Relaxed crystal structures

Ca2MgHgS4 (P-3m1), relaxed in r2SCAN:
{"group": "P-3m1", "cell": {"a": 4.007, "c": 13.749}, "sites": [["Hg", "1a", 0, 0, 0], ["Mg", "1b", 0, 0, 0.5], ["S", "2c", 0, 0, 0.167], ["Ca", "2d", "1/3", "2/3", 0.2763], ["S", "2d", "2/3", "1/3", 0.3975]]}

Mg3HgS4 (P-3m1), relaxed in r2SCAN:
{"group": "P-3m1", "cell": {"a": 3.777, "c": 13.165}, "sites": [["Hg", "1a", 0, 0, 0], ["Mg", "1b", 0, 0, 0.5], ["S", "2c", 0, 0, 0.1755], ["Mg", "2d", "1/3", "2/3", 0.2732], ["S", "2d", "2/3", "1/3", 0.3878]]}

Cu2HgTiS4 (P-42m), relaxed in r2SCAN:
{"group": "P-42m", "cell": {"a": 5.499, "c": 5.997}, "sites": [["Ti", "1a", 0, 0, 0], ["Hg", "1c", 0, 0, 0.5], ["Cu", "2e", 0.5, 0, 0], ["S", "4n", 0.2476, 0.2476, 0.2082]]}

HgPdPt2S4 (P42/mmc), relaxed in r2SCAN:
{"group": "P4_2/mmc", "cell": {"a": 3.595, "c": 25.143}, "sites": [["Pd", "2a", 0, 0, 0], ["Hg", "2e", 0, 0, 0.25], ["Pt", "4h", 0.5, 0.5, 0.119], ["S", "4i", 0, 0.5, 0.0603], ["S", "4i", 0, 0.5, 0.1782]]}

HgZnBe2S4 (I-42m), relaxed in r2SCAN:
{"group": "I-42m", "cell": {"a": 5.206, "c": 10.734}, "sites": [["Zn", "2a", 0, 0, 0], ["Hg", "2b", 0, 0, 0.5], ["Be", "4d", 0, 0.5, 0.25], ["S", "8i", 0.2339, 0.2339, 0.1457]]}

Mg2HgCdS4 (Pmn21), relaxed in r2SCAN:
{"group": "Pmn2_1", "cell": {"a": 8.194, "b": 7.059, "c": 6.655}, "sites": [["Cd", "2a", 0, 0.8304, 0], ["Hg", "2a", 0, 0.1705, 0.5013], ["Mg", "4b", 0.2503, 0.3328, -0.0017], ["S", "2a", 0, 0.8239, 0.3829], ["S", "2a", 0, 0.174, 0.8878], ["S", "4b", 0.252, 0.3442, 0.3657]]}

Mg2HgCdS4 (P-42m), relaxed in r2SCAN:
{"group": "P-42m", "cell": {"a": 5.794, "c": 5.728}, "sites": [["Cd", "1a", 0, 0, 0], ["Hg", "1d", 0.5, 0.5, 0], ["Mg", "2f", 0.5, 0, 0.5], ["S", "4n", 0.248, 0.248, 0.2657]]}

Mg2HgCdS4 (Pmm2), relaxed in r2SCAN:
{"group": "Pmm2", "cell": {"a": 4.1, "b": 8.192, "c": 5.726}, "sites": [["Hg", "1a", 0, 0, 0], ["Cd", "1b", 0, 0.5, 0.0038], ["S", "1c", 0.5, 0, 0.2692], ["S", "1d", 0.5, 0.5, 0.2654], ["Mg", "2h", 0.5, 0.2506, 0.5019], ["S", "2g", 0, 0.2526, 0.7361]]}
